Relaxed structures from a DFT study of Ta(N(CH3)2)3(NH) adsorbed on N-terminated ε-TaN(10-11)

They can include metastable forms and reference structures, such as a clean host or a free molecule. Learned potentials proposed many of the starting structures, and made any amorphous part.

A slab (C6H19N88Ta85), relaxed in rev-vdW-DF2 with the first 98 atoms held:
198
Lattice="14.9646 0 0 -5.2147 13.088 0 0 0 27.5" pbc="T T F"
N 11.251 1.442 6
N 1.955 3.312 6
N 7.623 5.182 6
N -1.673 7.051 6
N 3.996 8.921 6
N 9.664 10.791 6
N 0.368 12.661 6
Ta 7.607 0.112 6.553
Ta 13.276 1.981 6.553
Ta 3.98 3.851 6.553
Ta 9.648 5.721 6.553
Ta 0.352 7.59 6.553
Ta 6.02 9.46 6.553
Ta -3.276 11.33 6.553
N 3.023 0.073 6.961
Ta 1.599 1.541 6.961
N 8.692 1.943 6.961
Ta 7.267 3.411 6.961
N -0.604 3.812 6.961
Ta -2.029 5.281 6.961
N 5.064 5.682 6.961
Ta 3.64 7.15 6.961
N 10.732 7.552 6.961
Ta 9.308 9.02 6.961
N 1.436 9.422 6.961
Ta 0.012 10.89 6.961
N 7.105 11.291 6.961
Ta 5.68 12.76 6.961
Ta 4.886 1.101 7.369
Ta 10.555 2.971 7.369
Ta 1.259 4.841 7.369
Ta 6.927 6.711 7.369
Ta -2.369 8.58 7.369
Ta 3.3 10.45 7.369
Ta 8.968 12.32 7.369
N -0.182 1.239 7.922
N 5.487 3.109 7.922
N 11.155 4.979 7.922
N 1.859 6.848 7.922
N 7.527 8.718 7.922
N -1.769 10.588 7.922
N 3.9 12.457 7.922
N 6.716 0.673 8.447
N 12.385 2.542 8.447
N 3.089 4.412 8.447
N 8.757 6.282 8.447
N -0.539 8.151 8.447
N 5.129 10.021 8.447
N -4.167 11.891 8.447
Ta 8.741 1.212 9
Ta -0.555 3.081 9
Ta 5.113 4.951 9
Ta 10.782 6.821 9
Ta 1.486 8.69 9
Ta 7.154 10.56 9
Ta -2.142 12.43 9
Ta 12.029 0.772 9.408
N 4.157 1.173 9.408
Ta 2.733 2.641 9.408
N 9.826 3.043 9.408
Ta 8.401 4.511 9.408
N 0.529 4.912 9.408
Ta -0.895 6.381 9.408
N 6.198 6.782 9.408
Ta 4.773 8.251 9.408
N -3.098 8.652 9.408
Ta 10.442 10.12 9.408
N 2.57 10.521 9.408
Ta 1.146 11.99 9.408
N 8.239 12.391 9.408
Ta 0.352 0.332 9.816
Ta 6.02 2.201 9.816
Ta 11.689 4.071 9.816
Ta 2.393 5.941 9.816
Ta 8.061 7.811 9.816
Ta -1.235 9.68 9.816
Ta 4.433 11.55 9.816
N 10.248 0.469 10.369
N 0.952 2.339 10.369
N 6.62 4.209 10.369
N 12.289 6.078 10.369
N 2.993 7.948 10.369
N 8.661 9.818 10.369
N -0.635 11.688 10.369
N 7.85 1.772 10.894
N -1.446 3.642 10.894
N 4.223 5.512 10.894
N 9.891 7.382 10.894
N 0.595 9.251 10.894
N 6.263 11.121 10.894
N -3.033 12.991 10.894
Ta 4.206 0.442 11.447
Ta 9.875 2.312 11.447
Ta 0.579 4.181 11.447
Ta 6.247 6.051 11.447
Ta -3.049 7.921 11.447
Ta 2.619 9.79 11.447
Ta 8.288 11.66 11.447
Ta 13.17 1.867 11.846
N 5.291 2.285 11.817
Ta 7.506 -0.001 11.858
N 14.592 0.404 11.862
Ta 3.864 3.737 11.856
N 10.962 4.134 11.86
Ta 9.551 5.606 11.852
N 1.672 6.001 11.864
Ta 0.259 7.474 11.857
N 7.336 7.874 11.859
Ta 5.922 9.344 11.853
N -1.965 9.755 11.859
Ta -3.379 11.223 11.855
N 3.705 11.614 11.858
Ta 7.169 3.307 12.249
Ta 1.485 1.445 12.278
Ta 12.824 5.167 12.271
Ta 3.528 7.037 12.268
Ta 9.197 8.91 12.271
Ta -0.097 10.786 12.271
Ta 5.565 12.647 12.265
N 11.385 1.571 12.793
N 2.076 3.436 12.814
N 7.769 5.323 12.796
N -1.532 7.184 12.796
N 4.135 9.054 12.795
N 9.806 10.929 12.799
N 0.506 12.792 12.791
N 3.333 0.962 13.311
N 8.973 2.817 13.348
N -0.318 4.696 13.344
N 5.341 6.565 13.335
N 11.013 8.437 13.336
N 7.381 12.177 13.335
N 1.716 10.316 13.371
Ta 5.397 1.593 13.85
Ta 11.033 3.467 13.935
Ta 1.78 5.306 13.938
Ta 7.42 7.214 13.937
Ta -1.889 9.094 13.928
Ta 3.794 10.955 13.937
Ta 9.457 12.828 13.951
Ta 8.518 1.025 14.275
N 0.717 1.562 14.285
Ta -0.765 2.895 14.257
N 6.439 3.427 14.257
Ta 4.933 4.76 14.259
N 12.098 5.291 14.324
Ta 10.598 6.64 14.271
N 2.814 7.144 14.324
Ta 1.309 8.498 14.268
N 8.474 9.036 14.326
Ta 6.976 10.385 14.273
N -0.845 10.898 14.298
N 4.822 12.781 14.319
Ta -2.288 12.324 14.399
Ta 11.936 0.735 14.594
Ta 8.301 4.47 14.619
Ta -0.965 6.349 14.594
Ta 4.7 8.219 14.593
Ta 10.376 10.103 14.602
Ta 2.769 2.471 14.673
Ta 1.013 11.916 14.68
N 6.735 0.774 15.245
N 12.455 2.557 15.164
N 3.203 4.389 15.161
N 8.845 6.301 15.154
N -0.45 8.177 15.153
N 5.219 10.049 15.159
N -4.12 11.915 15.193
N 2.934 0.866 16.035
H 2.142 0.696 16.667
Ta 4.925 0.852 16.668
H 7.392 3.801 16.71
N 0.586 11.925 16.831
H -1.285 10.894 16.885
H 7.891 2.089 17.032
H 0.124 9.895 17.276
H 2.526 12.697 17.288
N 5.857 2.498 17.414
C 7.233 2.891 17.384
H 5.116 4.488 17.411
C -0.315 10.899 17.399
H 2.302 10.972 17.66
C 1.809 11.96 17.672
H 3.977 3.269 18.025
C 5.037 3.554 18.004
H -2.936 12.557 18.025
H 7.578 3.238 18.377
N 4.052 0.561 18.509
H -0.483 11.096 18.47
H 1.549 12.21 18.716
C -2.451 13.068 18.867
H 5.366 3.78 19.037
H 2.066 0.748 19.26
H 5.759 1.287 19.542
C 4.78 0.837 19.745
H -2.331 12.313 19.667
H -0.275 12.999 20.334
H 4.207 1.529 20.394

A slab (C6H19N88Ta85), relaxed in rev-vdW-DF2 with the first 98 atoms held:
198
Lattice="14.9646 0 0 -5.2147 13.088 0 0 0 27.5" pbc="T T F"
N 11.251 1.442 6
N 1.955 3.312 6
N 7.623 5.182 6
N -1.673 7.051 6
N 3.996 8.921 6
N 9.664 10.791 6
N 0.368 12.661 6
Ta 7.607 0.112 6.553
Ta 13.276 1.981 6.553
Ta 3.98 3.851 6.553
Ta 9.648 5.721 6.553
Ta 0.352 7.59 6.553
Ta 6.02 9.46 6.553
Ta -3.276 11.33 6.553
N 3.023 0.073 6.961
Ta 1.599 1.541 6.961
N 8.692 1.943 6.961
Ta 7.267 3.411 6.961
N -0.604 3.812 6.961
Ta -2.029 5.281 6.961
N 5.064 5.682 6.961
Ta 3.64 7.15 6.961
N 10.732 7.552 6.961
Ta 9.308 9.02 6.961
N 1.436 9.422 6.961
Ta 0.012 10.89 6.961
N 7.105 11.291 6.961
Ta 5.68 12.76 6.961
Ta 4.886 1.101 7.369
Ta 10.555 2.971 7.369
Ta 1.259 4.841 7.369
Ta 6.927 6.711 7.369
Ta -2.369 8.58 7.369
Ta 3.3 10.45 7.369
Ta 8.968 12.32 7.369
N -0.182 1.239 7.922
N 5.487 3.109 7.922
N 11.155 4.979 7.922
N 1.859 6.848 7.922
N 7.527 8.718 7.922
N -1.769 10.588 7.922
N 3.9 12.457 7.922
N 6.716 0.673 8.447
N 12.385 2.542 8.447
N 3.089 4.412 8.447
N 8.757 6.282 8.447
N -0.539 8.151 8.447
N 5.129 10.021 8.447
N -4.167 11.891 8.447
Ta 8.741 1.212 9
Ta -0.555 3.081 9
Ta 5.113 4.951 9
Ta 10.782 6.821 9
Ta 1.486 8.69 9
Ta 7.154 10.56 9
Ta -2.142 12.43 9
Ta 12.029 0.772 9.408
N 4.157 1.173 9.408
Ta 2.733 2.641 9.408
N 9.826 3.043 9.408
Ta 8.401 4.511 9.408
N 0.529 4.912 9.408
Ta -0.895 6.381 9.408
N 6.198 6.782 9.408
Ta 4.773 8.251 9.408
N -3.098 8.652 9.408
Ta 10.442 10.12 9.408
N 2.57 10.521 9.408
Ta 1.146 11.99 9.408
N 8.239 12.391 9.408
Ta 0.352 0.332 9.816
Ta 6.02 2.201 9.816
Ta 11.689 4.071 9.816
Ta 2.393 5.941 9.816
Ta 8.061 7.811 9.816
Ta -1.235 9.68 9.816
Ta 4.433 11.55 9.816
N 10.248 0.469 10.369
N 0.952 2.339 10.369
N 6.62 4.209 10.369
N 12.289 6.078 10.369
N 2.993 7.948 10.369
N 8.661 9.818 10.369
N -0.635 11.688 10.369
N 7.85 1.772 10.894
N -1.446 3.642 10.894
N 4.223 5.512 10.894
N 9.891 7.382 10.894
N 0.595 9.251 10.894
N 6.263 11.121 10.894
N -3.033 12.991 10.894
Ta 4.206 0.442 11.447
Ta 9.875 2.312 11.447
Ta 0.579 4.181 11.447
Ta 6.247 6.051 11.447
Ta -3.049 7.921 11.447
Ta 2.619 9.79 11.447
Ta 8.288 11.66 11.447
Ta 7.505 0 11.861
N 14.596 0.399 11.859
Ta 13.18 1.866 11.852
N 5.288 2.263 11.861
Ta 3.882 3.737 11.855
N 10.958 4.133 11.859
Ta 9.547 5.604 11.855
N 1.667 6.005 11.852
Ta 0.253 7.474 11.852
N 7.337 7.873 11.857
Ta 5.926 9.345 11.851
N -1.956 9.743 11.853
Ta -3.374 11.213 11.851
N 3.708 11.614 11.853
Ta 1.487 1.436 12.271
Ta 7.146 3.293 12.275
Ta 12.819 5.166 12.268
Ta 3.523 7.045 12.262
Ta 9.196 8.907 12.268
Ta -0.091 10.786 12.263
Ta 5.575 12.646 12.261
N 11.392 1.572 12.791
N 2.087 3.447 12.783
N 7.759 5.312 12.799
N -1.535 7.177 12.791
N 4.141 9.054 12.79
N 9.806 10.924 12.796
N 0.501 12.806 12.817
N 8.971 2.826 13.346
N -0.33 4.702 13.332
N 5.34 6.586 13.318
N 11.012 8.434 13.339
N 1.721 10.305 13.348
N 7.39 12.177 13.336
N 3.299 0.953 13.398
Ta 5.379 1.575 13.943
Ta 11.034 3.466 13.937
Ta 1.749 5.33 13.927
Ta 7.418 7.214 13.934
Ta -1.879 9.07 13.921
Ta 3.808 10.94 13.923
Ta 9.46 12.822 13.932
Ta 8.596 1.015 14.247
Ta 4.935 4.812 14.246
N 0.743 1.558 14.325
Ta -0.75 2.917 14.275
N 6.414 3.421 14.328
N 12.095 5.289 14.324
Ta 10.598 6.639 14.272
N 2.811 7.161 14.32
Ta 1.31 8.5 14.265
N 8.474 9.029 14.328
Ta 6.981 10.383 14.275
N -0.826 10.862 14.281
Ta -2.31 12.216 14.268
N 4.861 12.75 14.315
Ta 11.951 0.741 14.593
Ta 2.582 2.591 14.625
Ta 8.311 4.486 14.612
Ta -0.971 6.345 14.593
Ta 4.703 8.219 14.594
Ta 10.369 10.091 14.595
Ta 1.064 11.877 14.664
N 3.193 4.472 15.127
N 12.465 2.57 15.166
N 8.845 6.306 15.164
N -0.45 8.17 15.155
N 5.226 10.045 15.165
N -4.066 11.916 15.162
N 6.883 0.718 15.268
N 4.213 1.986 15.853
H 4.421 2.882 16.343
H 8.227 3.079 16.78
N 0.739 11.715 16.84
Ta 5.435 0.749 16.854
H -1.262 10.991 16.902
H 8.617 1.383 17.17
H -0.021 9.75 17.158
H 2.795 12.16 17.229
H 2.418 0.543 17.36
C -0.288 10.797 17.372
H 2.331 10.473 17.518
C 8.088 2.265 17.554
C 1.99 11.519 17.614
N 6.698 2.002 17.808
H 6.19 4.063 17.968
C 2.777 0.422 18.391
N 4.23 0.533 18.467
H 8.607 2.622 18.461
H -0.389 10.933 18.462
C 6.107 3.122 18.551
H 1.824 11.741 18.686
H -2.784 12.52 18.744
H 5.046 2.941 18.763
H 2.293 1.19 19.026
H 6.636 3.278 19.509
C 4.686 0.353 19.837
H 5.777 0.473 19.906
H -0.795 12.441 20.23
H 4.213 1.098 20.507

A slab (C6H19N88Ta85), relaxed in rev-vdW-DF2 with the first 98 atoms held:
198
Lattice="14.9646 0 0 -5.2147 13.088 0 0 0 27.5" pbc="T T F"
N 11.251 1.442 6
N 1.955 3.312 6
N 7.623 5.182 6
N -1.673 7.051 6
N 3.996 8.921 6
N 9.664 10.791 6
N 0.368 12.661 6
Ta 7.607 0.112 6.553
Ta 13.276 1.981 6.553
Ta 3.98 3.851 6.553
Ta 9.648 5.721 6.553
Ta 0.352 7.59 6.553
Ta 6.02 9.46 6.553
Ta -3.276 11.33 6.553
N 3.023 0.073 6.961
Ta 1.599 1.541 6.961
N 8.692 1.943 6.961
Ta 7.267 3.411 6.961
N -0.604 3.812 6.961
Ta -2.029 5.281 6.961
N 5.064 5.682 6.961
Ta 3.64 7.15 6.961
N 10.732 7.552 6.961
Ta 9.308 9.02 6.961
N 1.436 9.422 6.961
Ta 0.012 10.89 6.961
N 7.105 11.291 6.961
Ta 5.68 12.76 6.961
Ta 4.886 1.101 7.369
Ta 10.555 2.971 7.369
Ta 1.259 4.841 7.369
Ta 6.927 6.711 7.369
Ta -2.369 8.58 7.369
Ta 3.3 10.45 7.369
Ta 8.968 12.32 7.369
N -0.182 1.239 7.922
N 5.487 3.109 7.922
N 11.155 4.979 7.922
N 1.859 6.848 7.922
N 7.527 8.718 7.922
N -1.769 10.588 7.922
N 3.9 12.457 7.922
N 6.716 0.673 8.447
N 12.385 2.542 8.447
N 3.089 4.412 8.447
N 8.757 6.282 8.447
N -0.539 8.151 8.447
N 5.129 10.021 8.447
N -4.167 11.891 8.447
Ta 8.741 1.212 9
Ta -0.555 3.081 9
Ta 5.113 4.951 9
Ta 10.782 6.821 9
Ta 1.486 8.69 9
Ta 7.154 10.56 9
Ta -2.142 12.43 9
Ta 12.029 0.772 9.408
N 4.157 1.173 9.408
Ta 2.733 2.641 9.408
N 9.826 3.043 9.408
Ta 8.401 4.511 9.408
N 0.529 4.912 9.408
Ta -0.895 6.381 9.408
N 6.198 6.782 9.408
Ta 4.773 8.251 9.408
N -3.098 8.652 9.408
Ta 10.442 10.12 9.408
N 2.57 10.521 9.408
Ta 1.146 11.99 9.408
N 8.239 12.391 9.408
Ta 0.352 0.332 9.816
Ta 6.02 2.201 9.816
Ta 11.689 4.071 9.816
Ta 2.393 5.941 9.816
Ta 8.061 7.811 9.816
Ta -1.235 9.68 9.816
Ta 4.433 11.55 9.816
N 10.248 0.469 10.369
N 0.952 2.339 10.369
N 6.62 4.209 10.369
N 12.289 6.078 10.369
N 2.993 7.948 10.369
N 8.661 9.818 10.369
N -0.635 11.688 10.369
N 7.85 1.772 10.894
N -1.446 3.642 10.894
N 4.223 5.512 10.894
N 9.891 7.382 10.894
N 0.595 9.251 10.894
N 6.263 11.121 10.894
N -3.033 12.991 10.894
Ta 4.206 0.442 11.447
Ta 9.875 2.312 11.447
Ta 0.579 4.181 11.447
Ta 6.247 6.051 11.447
Ta -3.049 7.921 11.447
Ta 2.619 9.79 11.447
Ta 8.288 11.66 11.447
Ta 3.867 3.735 11.828
Ta 0.255 7.476 11.85
N 7.326 7.886 11.827
N 14.59 0.393 11.858
Ta 13.181 1.867 11.853
N 5.29 2.273 11.853
N 10.958 4.144 11.857
Ta 9.539 5.613 11.862
N 1.675 6.013 11.857
Ta 5.912 9.345 11.852
N -1.962 9.743 11.858
Ta -3.374 11.213 11.85
N 3.711 11.614 11.856
Ta 2.295 13.085 11.854
Ta 1.485 1.427 12.266
Ta 7.166 3.307 12.265
Ta 12.822 5.175 12.265
Ta 3.538 7.058 12.291
Ta 9.2 8.902 12.261
Ta -0.1 10.774 12.267
Ta 5.569 12.657 12.262
N 11.394 1.584 12.794
N 2.093 3.441 12.788
N 7.756 5.315 12.803
N -1.532 7.184 12.789
N 4.131 9.046 12.818
N 9.806 10.924 12.794
N 0.506 12.788 12.792
N 3.304 0.956 13.331
N -0.321 4.705 13.341
N 11.014 8.425 13.343
N 1.722 10.301 13.34
N 7.388 12.192 13.324
N 8.983 2.838 13.359
N 5.336 6.54 13.368
Ta 5.373 1.603 13.92
Ta 11.057 3.49 13.932
Ta 1.772 5.348 13.943
Ta 7.405 7.186 13.889
Ta -1.887 9.077 13.933
Ta 3.816 10.94 13.916
Ta 9.458 12.825 13.936
Ta 7.013 10.39 14.234
Ta 8.554 1.027 14.266
N 0.76 1.554 14.326
Ta -0.735 2.908 14.268
N 6.457 3.377 14.28
N 12.074 5.324 14.322
Ta 10.543 6.648 14.296
N 2.813 7.182 14.336
Ta 1.296 8.502 14.267
N 8.491 9.019 14.299
N -0.825 10.896 14.322
Ta -2.322 12.248 14.267
N 4.849 12.777 14.315
Ta 5.002 4.771 14.453
Ta 11.956 0.748 14.59
Ta 2.642 2.611 14.595
Ta -0.985 6.353 14.593
Ta 10.367 10.086 14.596
Ta 1.073 11.949 14.592
Ta 8.308 4.418 14.686
Ta 4.786 8.16 14.74
N 5.27 10.072 15.09
N 6.8 0.682 15.15
N 12.474 2.578 15.156
N 3.08 4.409 15.183
N -0.454 8.173 15.164
N -4.075 11.91 15.155
N 8.757 6.377 15.265
N 5.296 5.168 16.408
Ta 6.866 6.354 16.571
N 7.959 4.358 16.835
H 6.294 3.029 16.863
H 3.334 6.574 16.944
N 5.07 7.841 16.913
H 4.556 4.972 17.087
H 9.393 8.249 17.071
H 9.836 5.308 17.233
H 6.441 9.423 17.349
C 7.198 3.246 17.437
H 7.819 2.333 17.463
H 9.811 3.546 17.523
C 9.224 4.477 17.603
C 3.83 7.335 17.558
H 4.733 9.835 17.617
H 3.119 8.169 17.695
C 5.481 9.03 17.701
N 7.875 7.205 18.073
C 9.043 8.056 18.099
H 6.915 3.496 18.478
H 4.042 6.914 18.56
H 8.821 9.028 18.585
H 8.999 4.654 18.671
H 9.876 7.587 18.659
H 5.578 8.754 18.764
H 6.471 6.239 19.328
C 7.378 6.873 19.396
H 8.129 6.308 19.982
H 7.107 7.775 19.978

A slab (C6H19N88Ta85), relaxed in rev-vdW-DF2 with the first 98 atoms held:
198
Lattice="14.9646 0 0 -5.2147 13.088 0 0 0 27.5" pbc="T T F"
N 11.251 1.442 6
N 1.955 3.312 6
N 7.623 5.182 6
N -1.673 7.051 6
N 3.996 8.921 6
N 9.664 10.791 6
N 0.368 12.661 6
Ta 7.607 0.112 6.553
Ta 13.276 1.981 6.553
Ta 3.98 3.851 6.553
Ta 9.648 5.721 6.553
Ta 0.352 7.59 6.553
Ta 6.02 9.46 6.553
Ta -3.276 11.33 6.553
N 3.023 0.073 6.961
Ta 1.599 1.541 6.961
N 8.692 1.943 6.961
Ta 7.267 3.411 6.961
N -0.604 3.812 6.961
Ta -2.029 5.281 6.961
N 5.064 5.682 6.961
Ta 3.64 7.15 6.961
N 10.732 7.552 6.961
Ta 9.308 9.02 6.961
N 1.436 9.422 6.961
Ta 0.012 10.89 6.961
N 7.105 11.291 6.961
Ta 5.68 12.76 6.961
Ta 4.886 1.101 7.369
Ta 10.555 2.971 7.369
Ta 1.259 4.841 7.369
Ta 6.927 6.711 7.369
Ta -2.369 8.58 7.369
Ta 3.3 10.45 7.369
Ta 8.968 12.32 7.369
N -0.182 1.239 7.922
N 5.487 3.109 7.922
N 11.155 4.979 7.922
N 1.859 6.848 7.922
N 7.527 8.718 7.922
N -1.769 10.588 7.922
N 3.9 12.457 7.922
N 6.716 0.673 8.447
N 12.385 2.542 8.447
N 3.089 4.412 8.447
N 8.757 6.282 8.447
N -0.539 8.151 8.447
N 5.129 10.021 8.447
N -4.167 11.891 8.447
Ta 8.741 1.212 9
Ta -0.555 3.081 9
Ta 5.113 4.951 9
Ta 10.782 6.821 9
Ta 1.486 8.69 9
Ta 7.154 10.56 9
Ta -2.142 12.43 9
Ta 12.029 0.772 9.408
N 4.157 1.173 9.408
Ta 2.733 2.641 9.408
N 9.826 3.043 9.408
Ta 8.401 4.511 9.408
N 0.529 4.912 9.408
Ta -0.895 6.381 9.408
N 6.198 6.782 9.408
Ta 4.773 8.251 9.408
N -3.098 8.652 9.408
Ta 10.442 10.12 9.408
N 2.57 10.521 9.408
Ta 1.146 11.99 9.408
N 8.239 12.391 9.408
Ta 0.352 0.332 9.816
Ta 6.02 2.201 9.816
Ta 11.689 4.071 9.816
Ta 2.393 5.941 9.816
Ta 8.061 7.811 9.816
Ta -1.235 9.68 9.816
Ta 4.433 11.55 9.816
N 10.248 0.469 10.369
N 0.952 2.339 10.369
N 6.62 4.209 10.369
N 12.289 6.078 10.369
N 2.993 7.948 10.369
N 8.661 9.818 10.369
N -0.635 11.688 10.369
N 7.85 1.772 10.894
N -1.446 3.642 10.894
N 4.223 5.512 10.894
N 9.891 7.382 10.894
N 0.595 9.251 10.894
N 6.263 11.121 10.894
N -3.033 12.991 10.894
Ta 4.206 0.442 11.447
Ta 9.875 2.312 11.447
Ta 0.579 4.181 11.447
Ta 6.247 6.051 11.447
Ta -3.049 7.921 11.447
Ta 2.619 9.79 11.447
Ta 8.288 11.66 11.447
Ta -3.382 11.216 11.846
N 3.704 11.633 11.817
N 14.589 0.394 11.86
Ta 13.179 1.867 11.852
N 5.299 2.261 11.864
Ta 3.886 3.735 11.857
N 10.963 4.134 11.86
Ta 9.55 5.605 11.853
N 1.662 6.015 11.859
Ta 0.249 7.484 11.855
N 7.333 7.874 11.858
Ta 5.919 9.348 11.858
N -1.96 9.752 11.861
Ta 2.277 13.085 11.856
Ta 5.582 12.655 12.249
Ta 1.487 1.428 12.271
Ta 7.155 3.297 12.268
Ta 12.825 5.171 12.271
Ta 3.53 7.046 12.271
Ta 9.193 8.907 12.265
Ta -0.102 10.793 12.277
N 11.396 1.583 12.796
N 2.095 3.445 12.796
N 7.763 5.315 12.795
N -1.53 7.189 12.799
N 4.134 9.053 12.791
N 9.798 10.919 12.793
N 0.489 12.785 12.814
N 3.309 0.957 13.344
N 8.969 2.825 13.335
N -0.324 4.697 13.336
N 11.009 8.438 13.335
N 1.746 10.31 13.31
N 7.386 12.165 13.348
N 5.344 6.577 13.371
Ta 5.408 1.567 13.938
Ta 11.048 3.475 13.937
Ta 1.739 5.354 13.928
Ta 7.421 7.215 13.937
Ta 3.81 10.941 13.85
Ta 9.446 12.816 13.935
Ta -1.88 9.089 13.951
Ta 8.561 1.02 14.26
N 0.761 1.552 14.324
Ta -0.739 2.9 14.271
N 6.442 3.405 14.324
Ta 4.937 4.758 14.268
N 12.101 5.296 14.326
Ta 10.604 6.645 14.273
N 2.783 7.159 14.299
N 8.449 9.042 14.319
Ta 6.93 10.374 14.275
N -0.87 10.91 14.285
Ta -2.352 12.244 14.257
N 4.852 12.775 14.257
Ta 1.339 8.584 14.398
Ta 11.929 0.731 14.619
Ta 2.663 2.61 14.594
Ta 8.328 4.48 14.593
Ta -0.961 6.364 14.602
Ta 10.349 10.084 14.594
Ta 4.641 8.177 14.68
Ta 1.182 11.819 14.673
N 6.831 0.649 15.161
N 12.473 2.562 15.155
N 3.177 4.437 15.153
N 8.847 6.31 15.159
N -0.493 8.175 15.193
N 5.148 10.123 15.245
N -4.096 11.905 15.164
N 1.344 10.214 16.034
H 11.01 0.06 16.718
H 0.553 10.044 16.666
Ta 3.335 10.196 16.668
N 4.218 8.185 16.833
H 2.353 7.142 16.887
H 6.296 11.437 17.037
H 3.77 6.152 17.277
H 6.153 8.97 17.289
H 8.731 0.742 17.42
C 3.325 7.153 17.401
N 4.262 11.842 17.419
C 5.638 12.237 17.389
H 5.94 7.244 17.662
C 5.441 8.228 17.672
H 0.686 8.801 18.005
H 2.38 12.608 18.032
C 3.44 12.896 18.011
H 5.982 12.583 18.383
H 3.157 7.348 18.473
N 2.453 9.898 18.504
H 5.18 8.477 18.717
C 1.167 9.305 18.854
H 8.984 0.032 19.044
H 0.466 10.066 19.253
H 4.149 10.633 19.549
H 1.29 8.542 19.645
C 3.172 10.176 19.746
H 3.333 9.25 20.334
H 2.59 10.863 20.391
